Relaxed structures: Fm-3m HfO2(110) on Fd-3m ZnGa2O4(110)

3 cells of HfO2(110) on 1 of ZnGa2O4(110), with [1-1-2] along [1-10]; the film is strained by −4.6% and −4.6% in the plane and +4.4% along its normal. The learned potential PET-MAD placed the film on the substrate, for up to three pairs of terminations. DFT then relaxed up to 6 Å on each side of the interface, with the rest of the substrate held and the rest of the film rigid, and the same atoms of each slab alone.

The interface (28 Ga, 33 Hf, 122 O and 14 Zn atoms), relaxed in r2SCAN+rVV10:
197
Lattice="5.8848 0 0 0 8.3223 0 0 0 56" pbc="T T F"
O 2.953 4.869 7.293
O 2.944 1.288 7.673
Ga 2.947 3.179 7.716
Zn 2.944 6.181 8.687
O 1.551 2.928 9.043
O 4.336 2.924 9.048
O 1.428 7.407 8.997
O 4.459 7.407 8.998
Ga 1.605 0.915 9.075
Ga 4.281 0.913 9.078
Zn 0 3.943 9.3
O 0.002 0.962 10.182
Ga 0.002 7.223 10.255
O 2.943 1.165 10.447
Ga 2.942 3.124 10.528
O 2.942 5.07 10.558
O 0.001 5.299 10.57
Zn 0 2.032 11.893
O 1.576 3.222 11.929
O 4.307 3.221 11.929
Ga 1.485 5.237 11.911
Ga 4.399 5.237 11.91
O 1.31 7.183 11.894
O 4.574 7.184 11.896
Zn 2.942 8.228 11.969
O 2.942 5.106 13.239
O 0 5.296 13.239
Ga 2.942 3.121 13.373
Ga 0 7.282 13.373
O 0 0.945 13.508
O 2.942 1.135 13.508
Ga 1.471 1.04 14.845
Ga 4.414 1.04 14.845
O 1.605 3.026 14.845
O 4.279 3.026 14.845
Zn 0 4.161 14.845
Zn 2.942 6.242 14.845
O 1.337 7.377 14.845
O 4.548 7.377 14.845
O 0 0.945 16.182
O 2.942 1.135 16.182
Ga 2.942 3.121 16.316
Ga 0 7.282 16.316
O 2.942 5.106 16.45
O 0 5.296 16.45
Zn 2.942 0 17.787
Zn 0 2.081 17.787
O 1.605 3.216 17.787
O 4.279 3.216 17.787
Ga 1.471 5.202 17.787
Ga 4.414 5.202 17.787
O 1.337 7.187 17.787
O 4.548 7.187 17.787
O 2.942 5.106 19.124
O 0 5.296 19.124
Ga 2.942 3.121 19.258
Ga 0 7.282 19.258
O 0 0.945 19.393
O 2.942 1.135 19.393
Ga 1.471 1.04 20.73
Ga 4.414 1.04 20.73
O 1.605 3.026 20.73
O 4.279 3.026 20.73
Zn 0 4.161 20.73
Zn 2.942 6.242 20.73
O 1.337 7.377 20.73
O 4.548 7.377 20.73
O 0 0.945 22.066
O 2.942 1.135 22.066
Ga 2.942 3.121 22.201
Ga 0 7.282 22.201
O 2.942 5.106 22.335
O 0 5.296 22.335
Zn 5.865 2.114 23.627
O 4.281 3.24 23.609
Zn 2.962 8.232 23.597
O 1.597 3.225 23.683
Ga 1.476 5.22 23.66
Ga 4.427 5.204 23.673
O 1.32 7.178 23.689
O 4.582 7.154 23.68
O 2.939 5.115 24.973
O 2.968 1.15 25.135
Ga 2.944 3.161 25.107
O 0.048 5.264 25.085
O 0.005 0.99 25.251
Ga 0.026 7.214 25.286
Ga 1.532 1.016 26.347
O 4.346 2.999 26.334
Ga 4.381 1.018 26.437
Zn 2.977 6.367 26.513
O 4.526 7.484 26.533
Zn 0.138 4.049 26.633
O 1.421 7.546 26.605
O 1.714 2.819 26.759
O 2.812 5.106 27.936
Ga 3.544 3.317 28.093
O 3.764 1.336 28.208
O 5.359 3.834 28.471
Hf 2.749 5.821 29.808
Hf 4.248 0.284 29.943
O 2.713 3.493 29.862
O 4.636 6.637 29.878
O 0.226 1.292 29.968
Hf 0.604 3.342 29.996
O 2.295 7.787 29.974
O 0.927 5.323 30.4
O 3.276 1.298 31.397
O 5.113 3.849 31.362
Hf 1.333 0.496 31.584
O 3.28 5.385 31.841
Hf 5.451 5.97 31.802
O 5.141 8.131 31.841
O 1.306 2.653 31.966
Hf 3.343 3.231 32.005
O 1.291 6.947 32.303
O 4.508 2.413 33.616
O 0.521 5.062 33.602
Hf 2.476 6.03 33.7
Hf 4.582 0.287 33.835
O 0.684 0.973 33.767
O 2.616 3.831 33.846
O 4.581 6.517 33.772
O 2.672 8.08 33.849
Hf 0.613 3.065 33.882
Hf 1.576 0.36 35.647
O 3.566 1.034 35.647
O 1.548 2.461 35.647
Hf 3.538 3.134 35.647
O 5.528 3.808 35.647
O 3.509 5.235 35.647
Hf 5.499 5.908 35.647
O 1.605 6.582 35.647
O 5.471 8.009 35.647
Hf 4.519 0.36 37.506
O 0.624 1.034 37.506
O 4.49 2.461 37.506
Hf 0.595 3.134 37.506
O 2.586 3.808 37.506
O 0.567 5.235 37.506
Hf 2.557 5.908 37.506
O 4.547 6.582 37.506
O 2.529 8.009 37.506
Hf 1.576 0.36 39.365
O 3.566 1.034 39.366
O 1.548 2.461 39.365
Hf 3.538 3.134 39.365
O 5.528 3.808 39.366
O 3.509 5.235 39.365
Hf 5.499 5.908 39.365
O 1.605 6.582 39.366
O 5.471 8.009 39.365
Hf 4.519 0.36 41.225
O 0.624 1.034 41.225
O 4.49 2.461 41.224
Hf 0.595 3.134 41.225
O 2.586 3.808 41.225
O 0.567 5.235 41.224
Hf 2.557 5.908 41.225
O 4.547 6.582 41.225
O 2.529 8.009 41.224
Hf 1.576 0.36 43.084
O 3.566 1.034 43.084
O 1.548 2.461 43.084
Hf 3.538 3.134 43.084
O 5.528 3.808 43.084
O 3.509 5.235 43.084
Hf 5.499 5.908 43.084
O 1.605 6.582 43.084
O 5.471 8.009 43.084
Hf 4.521 0.358 44.88
O 0.633 1.029 44.947
O 4.498 2.457 44.947
Hf 0.598 3.132 44.88
O 2.594 3.803 44.947
O 0.575 5.231 44.947
Hf 2.559 5.906 44.88
O 4.556 6.577 44.947
O 2.536 8.005 44.947
O 3.552 1.046 46.8
O 1.548 2.462 46.793
O 5.514 3.82 46.8
O 3.51 5.237 46.793
O 1.591 6.594 46.8
O 5.472 8.011 46.793
Hf 1.573 0.364 46.959
Hf 3.534 3.138 46.959
Hf 5.496 5.912 46.959
Hf 4.516 0.362 48.453
Hf 0.593 3.136 48.453
Hf 2.554 5.91 48.453
O 0.598 1.051 48.711
O 4.519 2.441 48.721
O 2.56 3.825 48.711
O 0.596 5.215 48.721
O 4.521 6.599 48.711
O 2.558 7.989 48.721

The strained slab of Fm-3m HfO2(110) alone (33 Hf and 66 O atoms), relaxed in r2SCAN+rVV10:
99
Lattice="5.8848 0 0 0 8.3223 0 0 0 32" pbc="T T F"
O 0.598 1.051 6.646
O 4.517 2.441 6.645
O 2.56 3.825 6.646
O 0.594 5.215 6.645
O 4.521 6.599 6.646
O 2.555 7.989 6.645
Hf 4.518 0.359 6.898
Hf 0.595 3.134 6.898
Hf 2.557 5.908 6.898
Hf 1.576 0.36 8.393
Hf 3.537 3.134 8.393
Hf 5.499 5.908 8.393
O 3.559 1.038 8.561
O 1.553 2.457 8.562
O 5.521 3.812 8.561
O 3.514 5.231 8.562
O 1.598 6.586 8.561
O 5.476 8.005 8.562
O 0.625 1.032 10.415
O 4.489 2.461 10.416
O 2.587 3.806 10.415
O 0.566 5.235 10.416
O 4.548 6.58 10.415
O 2.527 8.009 10.416
Hf 4.518 0.359 10.473
Hf 0.595 3.134 10.473
Hf 2.556 5.908 10.473
Hf 1.575 0.36 12.28
O 3.565 1.033 12.28
O 1.547 2.461 12.28
Hf 3.537 3.134 12.28
O 5.527 3.808 12.28
O 3.508 5.235 12.28
Hf 5.498 5.908 12.28
O 1.604 6.582 12.28
O 5.47 8.009 12.28
Hf 4.517 0.36 14.139
O 0.623 1.033 14.14
O 4.489 2.461 14.139
Hf 0.594 3.134 14.139
O 2.584 3.808 14.14
O 0.566 5.235 14.139
Hf 2.556 5.908 14.139
O 4.546 6.582 14.14
O 2.527 8.009 14.139
Hf 1.575 0.36 15.999
O 3.565 1.033 15.999
O 1.547 2.461 15.998
Hf 3.537 3.134 15.999
O 5.527 3.808 15.999
O 3.508 5.235 15.998
Hf 5.498 5.908 15.999
O 1.604 6.582 15.999
O 5.47 8.009 15.998
Hf 4.517 0.36 17.858
O 0.623 1.033 17.858
O 4.489 2.461 17.858
Hf 0.594 3.134 17.858
O 2.584 3.808 17.858
O 0.566 5.235 17.858
Hf 2.556 5.908 17.858
O 4.546 6.582 17.858
O 2.527 8.009 17.858
Hf 1.575 0.36 19.717
O 3.565 1.033 19.717
O 1.547 2.461 19.717
Hf 3.537 3.134 19.717
O 5.527 3.808 19.717
O 3.508 5.235 19.717
Hf 5.498 5.908 19.717
O 1.604 6.582 19.717
O 5.47 8.009 19.717
Hf 4.52 0.358 21.513
Hf 0.597 3.132 21.513
Hf 2.558 5.906 21.513
O 0.631 1.029 21.581
O 4.497 2.456 21.58
O 2.593 3.803 21.581
O 0.574 5.23 21.58
O 4.555 6.577 21.581
O 2.535 8.005 21.58
O 3.551 1.045 23.433
O 1.547 2.462 23.426
O 5.513 3.82 23.433
O 3.509 5.236 23.426
O 1.589 6.594 23.433
O 5.47 8.01 23.426
Hf 1.571 0.364 23.592
Hf 3.533 3.138 23.592
Hf 5.495 5.912 23.592
Hf 4.515 0.362 25.086
Hf 0.592 3.136 25.086
Hf 2.553 5.91 25.086
O 0.597 1.051 25.345
O 2.558 3.825 25.345
O 4.52 6.599 25.345
O 4.518 2.441 25.354
O 0.595 5.215 25.354
O 2.557 7.989 25.354
